Relaxed crystal structures

Hf3Al2N (P4132), relaxed in r2SCAN:
{"group": "P4_132", "cell": {"a": 7.289}, "sites": [["Hf", "12d", 0.125, 0.2068, 0.4568], ["Al", "8c", 0.0721, 0.0721, 0.0721], ["N", "4a", 0.375, 0.375, 0.375]]}
